Relaxed structures from a DFT study of gaseous WClBr; name: bromochlorotungsten

They can include metastable forms and fragments. An ion may have rearranged or come apart. Learned potentials proposed many of the starting structures.

The neutral form of WClBr (1 Br, 1 Cl and 1 W atoms, quintet), relaxed in ωB97X-D3(BJ):
3
pbc="F F F"
W 0.144 -0.312 -0.402
Cl 2.029 -0.032 0.827
Br -2.173 0.344 -0.425

The cation of WClBr (1 Br, 1 Cl and 1 W atoms, charge +1, quartet), relaxed in ωB97X-D3(BJ):
3
pbc="F F F"
W 0.123 -0.279 -0.333
Cl 1.977 -0.042 0.777
Br -2.101 0.321 -0.445

The anion of WClBr (1 Br, 1 Cl and 1 W atoms, charge -1, sextet), relaxed in ωB97X-D3(BJ):
3
pbc="F F F"
W 0.045 0.003 0.013
Cl 2.335 -0.14 0.769
Br -2.381 0.138 -0.782
